Relaxed point defects in MgCO3 (R-3c)

Each is one defect in a periodic cell, named by the atoms that it adds and removes. Nearby atoms may have rearranged, and its site needn't be the most stable one. Unless it was free, the lattice is the bulk crystal's, which may come from another functional.

One interstitial C atom (C23Mg22O66, charge +3, atomic moments summing to 0.7 μB), loosely relaxed in r2SCAN+rVV10:
111
Lattice="-2.3131 -1.3355 9.901 -9.2523 2.6709 -4.9505 2.3131 -9.3482 -4.9505" pbc="T T T"
Mg -6.948 -4.027 -7.462
O -2.953 -7.783 -6.255
C -6.965 -6.677 -6.201
O -5.675 -6.696 -6.232
C -2.293 -6.676 -6.236
O -7.575 -5.539 -6.16
O -5.252 -3.801 -6.246
O -7.967 -2.711 -6.232
Mg -4.602 -5.446 -5.119
Mg -7.04 -1.316 -5.126
O -3.985 -6.876 -3.763
O -3.832 -3.755 -3.817
O -5.964 -2.815 -3.82
O -4.076 -1.435 -3.82
O -8.594 -1.139 -3.77
O 0.624 -9.081 -3.739
C -4.65 -7.988 -3.724
C -0.008 -7.959 -3.723
O -1.301 -7.929 -3.702
O 0.632 -6.843 -3.733
O -6.123 -5.114 -3.704
O -1.95 -4.97 -3.709
C -6.747 -4.041 -3.715
O -7.966 -3.837 -3.712
C -2.385 -3.812 -3.718
O -5.994 -0.163 -3.703
C -9.228 -0.009 -3.738
O -8.581 1.103 -3.742
C -4.628 -2.668 -3.488
Mg -6.958 -6.728 -2.459
Mg -9.215 -2.637 -2.45
Mg -6.983 1.343 -2.476
Mg -2.375 -6.673 -2.444
O -5.241 -6.561 -1.273
O -0.671 -6.462 -1.255
C -0.003 -5.36 -1.29
O -7.962 -5.347 -1.296
O -0.636 -4.237 -1.313
O -7.498 -2.434 -1.253
O -0.955 -1.252 -1.274
O -2.993 -0.303 -1.26
O -7.692 -0.192 -1.269
O -9.935 1.571 -1.255
O -2.965 -8.233 -1.221
C -4.668 -5.424 -1.202
O -3.389 -5.286 -1.245
Mg -4.626 -2.667 -1.156
C -6.99 -1.255 -1.199
C -2.225 -1.334 -1.207
O -5.416 -4.368 -1.117
O -2.754 -2.516 -1.12
O -5.702 -1.128 -1.108
Mg -0.033 -8.053 -0.075
Mg -4.624 -8.059 -0.009
Mg -9.223 -7.986 0.012
Mg -9.301 0.025 -0.003
Mg -7.057 -4.09 0.067
Mg -2.183 -4.09 0.066
Mg -4.635 0.147 0.073
O 0.64 -9.538 1.221
O -1.644 -7.854 1.224
O -6.271 -7.842 1.239
O -8.199 -6.691 1.228
C -6.909 -6.717 1.234
O -3.569 -6.728 1.219
C -2.279 -6.736 1.236
O -6.261 -5.605 1.23
O -8.671 -3.785 1.226
O -3.962 -3.781 1.216
C -9.306 -2.66 1.212
O -5.919 -2.698 1.219
O -1.262 -2.676 1.233
O -8.644 -1.555 1.202
O -4.001 -1.546 1.207
O -8.25 1.363 1.226
O -1.617 -5.625 1.258
C -4.628 -2.674 1.273
O -6.321 0.245 1.253
Mg -4.593 -5.365 2.435
Mg -6.981 -1.318 2.434
Mg -2.287 -1.318 2.42
Mg -2.272 -9.397 2.497
C -6.93 -4.012 3.624
O -5.639 -3.998 3.65
O -2.918 -2.884 3.629
O -5.3 -1.112 3.65
O -3.355 -0.019 3.647
O -0.647 -9.13 3.718
O -3.318 -8.033 3.685
C -0.001 -8.02 3.673
O -5.23 -6.883 3.68
O -0.625 -6.892 3.656
O -2.972 -5.109 3.724
C -2.292 -4.012 3.683
O -1.009 -4.024 3.704
O -7.591 -2.903 3.651
O -9.912 -1.107 3.658
C -9.253 0.002 3.711
C -4.639 0 3.671
O -9.882 1.119 3.721
O -7.965 -0.043 3.756
Mg -4.528 -2.595 4.765
Mg -2.273 -6.672 4.875
O -3.615 -1.311 6.124
O -1.346 -5.322 6.158
O -4.076 -4.07 6.184
O -1.687 -2.426 6.165
C -7.065 -1.5 6.183
C -2.322 -1.306 6.157
O -6.282 -0.536 6.18
Mg -2.287 -3.965 7.411

O in place of one Mg atom (C22Mg21O67, charge +2, atomic moments summing to 1.8 μB), loosely relaxed in r2SCAN+rVV10:
110
Lattice="-2.3131 -1.3355 9.901 -9.2523 2.6709 -4.9505 2.3131 -9.3482 -4.9505" pbc="T T T"
Mg -6.972 -3.976 -7.36
C -6.933 -6.68 -6.203
O -5.641 -6.679 -6.202
C -2.27 -6.671 -6.167
O -7.581 -5.569 -6.167
O -5.263 -3.782 -6.189
O -7.98 -2.641 -6.154
O -2.901 -7.798 -6.139
Mg -4.623 -5.341 -4.953
Mg -6.872 -1.347 -4.975
O -9.091 2.242 -4.384
O -8.56 1.196 -3.756
C -4.627 -8.017 -3.721
O -1.322 -7.959 -3.723
C -0.031 -8 -3.66
O -3.99 -6.898 -3.715
O 0.661 -6.927 -3.703
O -6.305 -5.103 -3.728
O -1.673 -5.131 -3.696
O -8.243 -3.997 -3.697
C -6.953 -3.993 -3.717
O -3.612 -4.019 -3.715
C -2.323 -4.016 -3.713
O -6.316 -2.871 -3.721
O -4.002 -1.111 -3.703
O -8.597 -1.048 -3.703
O -5.937 0.009 -3.699
O 0.497 -9.153 -3.538
Mg -6.943 -6.663 -2.545
Mg -2.344 -6.672 -2.461
Mg -4.657 -2.689 -2.507
Mg -6.816 1.35 -2.357
O -1.085 -1.421 -1.397
O -5.298 -6.476 -1.251
C -4.658 -5.358 -1.252
O -3.369 -5.36 -1.25
O -5.295 -4.239 -1.252
C -2.343 -1.344 -1.272
O -7.578 -0.216 -1.258
O -9.875 1.54 -1.296
O -1.049 -9.329 -1.197
O -2.982 -8.224 -1.228
O -0.651 -6.442 -1.241
C -9.245 -5.367 -1.242
O -7.963 -5.382 -1.227
C -0.019 -5.323 -1.216
O -0.666 -4.204 -1.205
O -7.587 -2.45 -1.247
O -3.016 -2.449 -1.207
C -6.936 -1.337 -1.245
O -5.648 -1.342 -1.236
O -2.942 -0.216 -1.219
Mg -4.606 -8.003 0.009
Mg -0.008 -8.008 0.012
Mg -2.388 -4.06 -0.035
Mg -6.94 -4.003 -0.005
Mg -9.249 -0.002 -0.005
Mg -4.624 -0.012 0.028
O 0.644 -9.574 1.212
O -6.305 -7.82 1.239
O -1.67 -7.77 1.246
O -3.597 -6.658 1.242
C -2.308 -6.655 1.245
O -6.24 -5.578 1.21
O -1.665 -5.529 1.242
O -3.975 -3.796 1.247
C -9.239 -2.686 1.24
O -5.91 -2.69 1.223
C -4.625 -2.683 1.244
C -0.093 -2.742 1.178
O -1.313 -2.609 1.167
O -8.603 -1.566 1.238
O -6.292 0.216 1.232
O -8.229 1.331 1.218
C -6.888 -6.686 1.254
O -8.164 -6.585 1.329
O -8.59 -3.799 1.253
O -3.988 -1.562 1.268
Mg -2.323 -9.357 2.431
Mg -6.904 -1.355 2.436
Mg -0.017 -5.388 2.51
Mg -4.59 -5.338 2.516
Mg -2.392 -1.328 2.583
O -0.666 -9.106 3.617
O -9.799 1.1 3.619
O -3.298 -7.999 3.713
O -5.252 -6.907 3.712
O -2.929 -5.137 3.733
C -6.925 -4.007 3.705
O -5.639 -4.006 3.709
C -2.303 -4.015 3.713
O -1.012 -3.993 3.669
O -7.568 -2.886 3.696
O -2.964 -2.909 3.726
O -9.898 -1.116 3.729
O -5.282 -1.111 3.725
C -9.219 -0.025 3.683
O -7.931 -0.047 3.719
C -4.65 0.01 3.735
O -0.625 -6.911 3.775
Mg -2.32 -6.686 4.979
Mg -4.64 -2.675 4.962
O -1.277 -5.366 6.185
O -3.994 -4.237 6.177
O -1.67 -2.459 6.168
C -6.955 -1.33 6.198
O -3.604 -1.341 6.167
C -2.316 -1.342 6.172
O -6.311 -0.214 6.198
Mg -2.299 -4.031 7.35

O in place of one Mg atom (C22Mg21O67, charge -2), loosely relaxed in r2SCAN+rVV10:
110
Lattice="-2.3131 -1.3355 9.901 -9.2523 2.6709 -4.9505 2.3131 -9.3482 -4.9505" pbc="T T T"
Mg -7.005 -4.035 -7.464
O -2.945 -7.765 -6.208
C -6.916 -6.696 -6.161
C -2.299 -6.649 -6.213
O -7.559 -5.575 -6.181
O -5.254 -3.775 -6.17
O -7.969 -2.696 -6.198
O -5.622 -6.695 -6.149
Mg -4.625 -5.337 -4.957
Mg -6.892 -1.365 -4.987
O -1.474 -7.764 -3.833
O -8.564 -1.369 -3.76
C -4.636 -8 -3.708
C -0.175 -7.832 -3.705
O -4.017 -6.869 -3.707
O 0.539 -6.744 -3.702
O -6.282 -5.152 -3.705
O -1.687 -5.068 -3.717
O -8.22 -4.061 -3.711
C -6.932 -4.042 -3.711
O -3.622 -3.968 -3.726
C -2.329 -3.957 -3.735
O -6.292 -2.92 -3.713
O -3.982 -1.128 -3.743
O -5.914 -0.016 -3.683
O 0.35 -8.938 -3.58
O -8.529 0.793 -3.572
O -9.397 1.946 -3.568
Mg -2.368 -6.629 -2.472
Mg -4.632 -2.661 -2.465
Mg -6.909 1.392 -2.461
Mg -7.003 -6.693 -2.436
Mg -9.246 -2.773 -2.435
O -1.09 -1.388 -1.415
O -1.024 -9.326 -1.261
O -5.288 -6.466 -1.261
C -4.659 -5.348 -1.253
O -5.298 -4.232 -1.254
O -0.648 -4.238 -1.263
C -2.331 -1.362 -1.289
O -2.997 -0.24 -1.259
O -2.968 -8.221 -1.245
O -0.663 -6.464 -1.227
C -0.006 -5.354 -1.247
O -7.967 -5.322 -1.222
O -3.365 -5.342 -1.249
O -7.57 -2.457 -1.214
O -3.02 -2.481 -1.215
C -6.931 -1.335 -1.223
O -5.643 -1.327 -1.228
O -7.579 -0.223 -1.227
O -9.884 1.55 -1.078
Mg -2.349 -4.039 -0.053
Mg -4.666 -8.027 -0.001
Mg 0.01 -8.046 -0.021
Mg -6.948 -4.029 0.027
Mg -9.244 -0.001 0.029
Mg -4.586 0.034 0.009
O 0.64 -9.574 1.231
O -6.308 -7.768 1.237
O -1.665 -7.82 1.212
O -3.599 -6.695 1.209
C -2.309 -6.709 1.216
O -1.666 -5.591 1.229
O -6.155 -5.529 1.183
O -3.962 -3.773 1.222
C 0.007 -2.966 1.244
O -1.254 -2.902 1.207
O -5.886 -2.638 1.233
C -4.592 -2.646 1.233
O -8.588 -1.53 1.245
O -3.934 -1.542 1.24
O -6.286 0.239 1.226
C -6.908 -6.604 1.267
O -8.61 -3.757 1.276
C -9.246 -2.643 1.253
O -8.232 1.322 1.261
O -8.138 -6.483 1.374
Mg -2.064 -1.273 2.329
Mg -4.591 -5.329 2.446
Mg -2.291 -9.396 2.496
Mg -6.918 -1.315 2.477
O -0.664 -9.079 3.581
O -3.329 -7.971 3.647
O -2.902 -2.851 3.64
O -9.84 1.058 3.557
C -0.02 -8.019 3.705
O -5.261 -6.866 3.715
O -2.943 -5.084 3.69
C -6.913 -4.008 3.706
O -5.621 -4.006 3.694
C -2.28 -3.972 3.674
O -0.988 -4.007 3.695
O -7.55 -2.885 3.702
O -9.875 -1.165 3.732
O -5.26 -1.107 3.691
C -9.234 -0.024 3.688
C -4.616 0.016 3.694
O -0.639 -6.858 3.776
O -7.923 -0.065 3.761
Mg -2.317 -6.626 4.931
Mg -4.598 -2.643 4.9
O -3.996 -4.183 6.141
O -1.691 -2.46 6.145
O -3.61 -1.322 6.12
O -1.282 -5.29 6.188
C -6.937 -1.344 6.188
C -2.321 -1.337 6.16
O -6.295 -0.228 6.19
Mg -2.289 -3.965 7.446

O in place of one Mg atom (C22Mg21O67, charge -4), loosely relaxed in r2SCAN+rVV10:
110
Lattice="-2.3131 -1.3355 9.901 -9.2523 2.6709 -4.9505 2.3131 -9.3482 -4.9505" pbc="T T T"
Mg -7.001 -4.061 -7.445
O -2.96 -7.774 -6.193
C -2.307 -6.66 -6.207
O -7.967 -2.693 -6.187
C -6.929 -6.682 -6.098
O -5.642 -6.724 -6.055
O -7.533 -5.545 -6.06
O -5.265 -3.773 -6.102
Mg -4.63 -5.349 -4.931
Mg -6.966 -1.322 -4.942
O -1.369 -7.92 -3.792
O -8.64 -1.256 -3.784
C -4.614 -8.019 -3.707
O -3.978 -6.89 -3.707
O 0.592 -6.813 -3.687
O -6.286 -5.133 -3.668
O -1.681 -5.135 -3.74
O -8.233 -4.033 -3.711
C -6.942 -4.024 -3.69
O -3.618 -4.014 -3.712
C -2.32 -4.013 -3.748
O -6.306 -2.898 -3.69
O -3.981 -1.148 -3.728
O -5.913 -0.027 -3.655
C -0.058 -7.952 -3.587
C -9.243 -0.087 -3.602
O 0.528 -9.003 -3.306
O -8.601 0.925 -3.312
Mg -2.323 -6.687 -2.49
Mg -4.633 -2.691 -2.455
Mg -6.946 1.405 -2.486
Mg -7.026 -6.672 -2.421
O -1.169 -1.406 -1.657
C -2.372 -1.373 -1.379
O -5.268 -6.476 -1.272
C -0.006 -5.352 -1.262
O -0.656 -4.24 -1.306
O -3.027 -0.24 -1.276
O -1.047 -9.339 -1.235
O -2.992 -8.236 -1.247
O -0.659 -6.471 -1.233
C -4.629 -5.36 -1.247
O -3.334 -5.355 -1.239
O -7.94 -5.265 -1.247
O -5.273 -4.24 -1.238
O -7.568 -2.458 -1.221
O -3.064 -2.489 -1.189
C -6.92 -1.341 -1.199
O -5.63 -1.346 -1.219
O -7.553 -0.228 -1.162
O -9.916 1.571 -1.161
Mg -4.67 -8.035 -0.007
Mg -0.008 -8.031 -0.012
Mg -6.949 -4.048 0.021
Mg -2.298 -3.968 -0.026
Mg -9.239 0.009 0.005
Mg -4.577 0.02 0.001
O 0.674 -9.598 1.144
O -1.695 -7.786 1.148
O -3.618 -6.666 1.213
C -2.328 -6.674 1.19
O -1.68 -5.555 1.213
O -6.183 -5.527 1.183
O -3.973 -3.776 1.236
O -5.913 -2.663 1.234
C -4.618 -2.658 1.243
O -1.298 -2.738 1.232
O -8.591 -1.551 1.226
O -6.264 0.215 1.238
O -8.208 1.316 1.237
O -6.213 -7.785 1.27
O -8.593 -3.784 1.301
C -9.242 -2.672 1.254
O -3.981 -1.54 1.267
C -6.865 -6.648 1.383
O -8.065 -6.622 1.675
Mg -2.227 -1.348 2.423
Mg -2.3 -9.424 2.481
Mg -4.62 -5.327 2.451
Mg 0.002 -5.343 2.471
Mg -6.931 -1.331 2.484
O -0.631 -8.924 3.266
O -9.793 0.992 3.33
O -3.333 -7.99 3.644
C 0.005 -7.915 3.577
C -9.2 -0.061 3.591
O -5.267 -6.872 3.725
O -2.947 -5.119 3.686
C -6.932 -4.003 3.744
O -5.633 -4.002 3.709
C -2.308 -3.996 3.684
O -1.018 -3.984 3.699
O -7.57 -2.881 3.735
O -2.965 -2.888 3.663
O -9.852 -1.2 3.687
O -5.278 -1.131 3.703
C -4.641 -0.001 3.705
O -0.612 -6.754 3.777
O -7.887 -0.093 3.782
Mg -2.283 -6.698 4.935
Mg -4.62 -2.669 4.928
O -0.033 -10.617 4.953
O -3.986 -4.242 6.102
O -1.709 -2.481 6.059
O -3.602 -1.302 6.057
C -2.314 -1.343 6.092
O -1.281 -5.329 6.18
C -6.939 -1.359 6.2
O -6.286 -0.247 6.186
Mg -2.253 -3.97 7.43

O in place of one Mg atom (C22Mg21O67, charge +1, atomic moments summing to 2.7 μB), loosely relaxed in r2SCAN+rVV10:
110
Lattice="-2.3131 -1.3355 9.901 -9.2523 2.6709 -4.9505 2.3131 -9.3482 -4.9505" pbc="T T T"
Mg -6.971 -3.982 -7.371
C -6.928 -6.683 -6.2
O -5.635 -6.685 -6.198
C -2.27 -6.668 -6.169
O -7.571 -5.571 -6.156
O -5.262 -3.785 -6.182
O -7.978 -2.651 -6.158
O -2.899 -7.796 -6.142
Mg -6.882 -1.338 -4.985
Mg -4.622 -5.339 -4.944
O -9.098 2.22 -4.353
O -8.526 1.132 -3.777
C -4.624 -8.015 -3.725
O -1.322 -7.951 -3.733
C -0.028 -7.998 -3.664
O -3.989 -6.894 -3.715
O 0.672 -6.923 -3.71
O -6.301 -5.103 -3.72
O -1.671 -5.125 -3.697
O -8.241 -3.996 -3.698
C -6.95 -3.992 -3.714
O -3.611 -4.01 -3.713
C -2.32 -4.01 -3.713
O -6.314 -2.869 -3.719
O -8.614 -1.067 -3.708
O -3.998 -1.116 -3.706
O -5.933 0.004 -3.691
O 0.498 -9.148 -3.527
Mg -6.946 -6.669 -2.525
Mg -2.341 -6.671 -2.468
Mg -4.648 -2.684 -2.487
Mg -6.812 1.354 -2.367
O -1.083 -1.427 -1.389
O -3.363 -5.356 -1.25
C -2.338 -1.357 -1.27
O -7.583 -0.213 -1.266
O -9.874 1.539 -1.302
O -1.05 -9.326 -1.199
O -2.985 -8.223 -1.229
O -5.295 -6.469 -1.25
O -0.654 -6.447 -1.238
C -9.239 -5.362 -1.244
O -7.949 -5.368 -1.223
C -4.654 -5.355 -1.25
C -0.017 -5.329 -1.218
O -5.291 -4.234 -1.245
O -0.662 -4.211 -1.207
O -3.019 -2.463 -1.206
O -7.59 -2.446 -1.246
C -6.937 -1.333 -1.246
O -5.651 -1.333 -1.233
O -2.95 -0.226 -1.223
Mg -4.626 -8.008 0.001
Mg -0.006 -8.006 0.009
Mg -6.94 -4.003 0.002
Mg -2.384 -4.047 -0.037
Mg -9.25 -0.003 -0.007
Mg -4.608 -0.011 0.028
O 0.65 -9.577 1.195
O -6.309 -7.82 1.24
O -1.665 -7.771 1.244
O -3.603 -6.662 1.236
C -2.314 -6.662 1.239
O -6.252 -5.573 1.215
O -1.669 -5.537 1.24
O -3.981 -3.793 1.245
C -9.24 -2.678 1.244
O -5.919 -2.684 1.23
C -4.632 -2.68 1.247
C -0.084 -2.727 1.185
O -1.314 -2.602 1.179
O -8.602 -1.558 1.231
O -6.29 0.216 1.23
O -8.226 1.327 1.211
C -6.904 -6.684 1.264
O -8.595 -3.794 1.261
O -3.991 -1.562 1.27
O -8.176 -6.6 1.359
Mg -2.315 -9.368 2.453
Mg -0.019 -5.384 2.507
Mg -4.598 -5.34 2.498
Mg -6.918 -1.343 2.453
Mg -2.391 -1.33 2.57
O -0.647 -9.102 3.601
O -9.825 1.093 3.564
O -3.298 -7.993 3.709
O -5.252 -6.902 3.714
O -2.935 -5.138 3.729
C -6.924 -4.01 3.71
O -5.636 -4.012 3.711
C -2.309 -4.015 3.709
O -1.018 -3.993 3.67
O -7.565 -2.889 3.7
O -2.969 -2.908 3.717
O -9.903 -1.124 3.723
O -5.281 -1.113 3.725
C -9.232 -0.018 3.67
O -7.938 -0.044 3.734
C -4.651 0.012 3.736
O -0.621 -6.899 3.776
Mg -2.309 -6.687 4.987
Mg -4.637 -2.675 4.962
O -1.676 -2.461 6.142
O -1.278 -5.352 6.191
O -3.991 -4.23 6.178
C -6.951 -1.334 6.2
O -3.605 -1.334 6.164
C -2.316 -1.341 6.158
O -6.312 -0.216 6.202
Mg -2.299 -4.013 7.378

O in place of one Mg atom (C22Mg21O67, charge -1, atomic moments summing to 0.9 μB), loosely relaxed in r2SCAN+rVV10:
110
Lattice="-2.3131 -1.3355 9.901 -9.2523 2.6709 -4.9505 2.3131 -9.3482 -4.9505" pbc="T T T"
Mg -6.973 -3.997 -7.399
O -2.929 -7.781 -6.158
C -6.924 -6.676 -6.179
O -5.635 -6.694 -6.152
C -2.291 -6.658 -6.177
O -7.972 -2.669 -6.154
O -7.559 -5.563 -6.111
O -5.261 -3.771 -6.132
Mg -6.883 -1.336 -4.984
Mg -4.628 -5.339 -4.935
O -9.101 2.029 -4.433
C -4.629 -8.009 -3.725
O -1.343 -7.931 -3.744
O -3.991 -6.888 -3.711
O 0.629 -6.873 -3.683
O -6.295 -5.112 -3.69
O -1.675 -5.119 -3.704
O -8.236 -4.01 -3.693
C -6.946 -4.003 -3.695
O -3.612 -4.004 -3.712
C -2.319 -4.003 -3.727
O -6.309 -2.879 -3.699
O -8.616 -1.181 -3.687
O -3.991 -1.122 -3.716
O -5.922 -0.004 -3.678
O -8.507 1.009 -3.75
C -0.041 -7.984 -3.635
O 0.531 -9.086 -3.462
Mg -6.99 -6.677 -2.461
Mg -2.332 -6.679 -2.48
Mg -4.637 -2.678 -2.46
Mg -6.843 1.393 -2.416
O -1.116 -1.411 -1.52
O -5.288 -6.472 -1.265
C -4.652 -5.357 -1.253
O -3.358 -5.36 -1.253
C -2.345 -1.367 -1.313
O -7.589 -0.204 -1.273
O -9.876 1.548 -1.303
O -1.05 -9.322 -1.206
O -2.99 -8.222 -1.221
O -0.654 -6.452 -1.224
O -7.958 -5.34 -1.21
C -0.011 -5.336 -1.217
O -5.288 -4.237 -1.244
O -0.653 -4.218 -1.218
O -3.044 -2.474 -1.199
O -7.587 -2.439 -1.228
C -6.941 -1.324 -1.24
O -5.656 -1.322 -1.227
O -2.984 -0.234 -1.234
Mg -2.379 -4.026 -0.056
Mg -4.675 -8.015 0.004
Mg -0.004 -8.014 0.013
Mg -6.951 -4.039 0.017
Mg -9.25 0.014 -0.013
Mg -4.584 0.01 0.019
O 0.659 -9.579 1.179
O -6.307 -7.779 1.25
O -1.664 -7.779 1.237
O -3.603 -6.671 1.228
C -2.315 -6.672 1.232
O -6.192 -5.541 1.201
O -1.672 -5.546 1.233
O -3.976 -3.78 1.239
C -0.053 -2.808 1.213
C -9.243 -2.655 1.246
O -5.918 -2.67 1.231
C -4.63 -2.668 1.244
O -1.291 -2.679 1.192
O -8.604 -1.533 1.222
O -6.29 0.224 1.225
O -8.227 1.334 1.211
C -6.92 -6.624 1.315
O -8.597 -3.765 1.285
O -3.989 -1.551 1.271
O -8.149 -6.549 1.504
Mg -2.289 -9.388 2.504
Mg -0.02 -5.42 2.536
Mg -4.612 -5.338 2.468
Mg -6.928 -1.325 2.469
Mg -2.357 -1.3 2.514
O -9.833 1.054 3.488
O -0.651 -9.093 3.575
C -9.224 -0.025 3.647
O -3.322 -7.985 3.693
C -0.01 -8.029 3.709
O -5.262 -6.883 3.725
O -2.941 -5.125 3.709
C -6.918 -4.005 3.727
O -5.628 -4.006 3.712
C -2.309 -4.005 3.692
O -1.018 -3.99 3.674
O -7.552 -2.881 3.71
O -2.963 -2.893 3.68
O -9.877 -1.159 3.713
O -5.276 -1.111 3.719
O -7.92 -0.067 3.747
C -4.649 0.016 3.734
O -0.63 -6.872 3.788
Mg -4.627 -2.665 4.949
Mg -2.294 -6.698 4.971
O -3.986 -4.231 6.139
O -1.692 -2.462 6.092
O -3.605 -1.311 6.117
C -2.318 -1.336 6.129
O -1.281 -5.329 6.187
C -6.941 -1.336 6.205
O -6.299 -0.222 6.208
Mg -2.284 -3.986 7.396

O in place of one Mg atom (C22Mg21O67, charge -3, atomic moments summing to 0.8 μB), loosely relaxed in r2SCAN+rVV10:
110
Lattice="-2.3131 -1.3355 9.901 -9.2523 2.6709 -4.9505 2.3131 -9.3482 -4.9505" pbc="T T T"
Mg -6.995 -4.05 -7.425
O -2.956 -7.775 -6.192
C -2.308 -6.661 -6.205
O -7.972 -2.688 -6.185
C -6.93 -6.68 -6.099
O -5.642 -6.721 -6.059
O -7.537 -5.545 -6.06
O -5.266 -3.769 -6.098
Mg -4.632 -5.35 -4.933
Mg -6.969 -1.316 -4.939
O -1.356 -7.92 -3.782
C -2.316 -4.016 -3.751
O -8.643 -1.238 -3.774
C -4.611 -8.019 -3.715
O -3.976 -6.892 -3.708
O 0.609 -6.834 -3.699
O -6.285 -5.123 -3.665
O -1.677 -5.134 -3.739
O -8.231 -4.028 -3.706
C -6.942 -4.015 -3.69
O -3.611 -4.015 -3.714
O -6.306 -2.892 -3.692
O -3.979 -1.142 -3.727
O -5.911 -0.027 -3.659
C -0.048 -7.963 -3.602
C -9.243 -0.071 -3.611
O 0.52 -9.019 -3.31
O -8.593 0.939 -3.329
Mg -2.323 -6.684 -2.489
Mg -4.633 -2.686 -2.457
Mg -6.941 1.396 -2.473
Mg -7.011 -6.665 -2.44
O -1.163 -1.416 -1.654
C -2.363 -1.37 -1.369
O -5.264 -6.471 -1.271
C -0.008 -5.349 -1.256
O -0.655 -4.239 -1.302
O -3.008 -0.235 -1.267
O -1.051 -9.341 -1.227
O -2.99 -8.237 -1.247
O -0.656 -6.468 -1.236
C -4.626 -5.356 -1.245
O -3.333 -5.351 -1.241
O -7.949 -5.29 -1.235
O -5.271 -4.24 -1.236
O -7.565 -2.461 -1.219
O -3.059 -2.481 -1.198
C -6.919 -1.344 -1.2
O -5.63 -1.345 -1.217
O -7.555 -0.232 -1.165
O -9.916 1.572 -1.164
Mg -4.676 -8.033 -0.007
Mg -0.006 -8.031 -0.005
Mg -6.951 -4.054 0.018
Mg -2.297 -3.963 -0.023
Mg -9.242 0.011 0
Mg -4.571 0.017 0.001
O 0.673 -9.597 1.149
O -1.696 -7.783 1.149
O -3.62 -6.667 1.211
C -2.33 -6.671 1.19
O -1.684 -5.553 1.212
O -6.188 -5.536 1.193
O -3.976 -3.776 1.233
O -5.914 -2.667 1.235
C -4.622 -2.66 1.241
O -1.295 -2.719 1.226
O -8.595 -1.553 1.229
O -6.264 0.217 1.237
O -8.203 1.319 1.229
O -6.236 -7.784 1.259
O -8.595 -3.783 1.297
C -9.241 -2.673 1.25
O -3.984 -1.545 1.265
C -6.879 -6.649 1.37
O -8.076 -6.608 1.668
Mg -2.241 -1.354 2.44
Mg -2.308 -9.414 2.465
Mg -4.616 -5.331 2.453
Mg 0.001 -5.342 2.471
Mg -6.93 -1.334 2.482
O -0.646 -8.939 3.283
O -9.778 1.007 3.329
C 0 -7.936 3.592
C -9.205 -0.052 3.603
O -3.337 -7.991 3.651
O -5.269 -6.877 3.722
O -2.944 -5.124 3.688
C -6.934 -4.002 3.748
O -5.638 -4.002 3.71
C -2.308 -4.002 3.685
O -1.02 -3.988 3.698
O -7.572 -2.882 3.734
O -2.966 -2.895 3.663
O -9.862 -1.183 3.696
O -5.278 -1.128 3.703
C -4.642 -0.001 3.711
O -0.605 -6.773 3.768
O -7.897 -0.096 3.774
O -0.024 -10.636 4.948
Mg -2.279 -6.704 4.93
Mg -4.618 -2.668 4.929
O -3.983 -4.248 6.097
O -1.707 -2.48 6.06
O -3.603 -1.304 6.059
C -2.315 -1.343 6.094
O -1.277 -5.334 6.179
C -6.94 -1.357 6.198
O -6.291 -0.244 6.184
Mg -2.255 -3.975 7.417
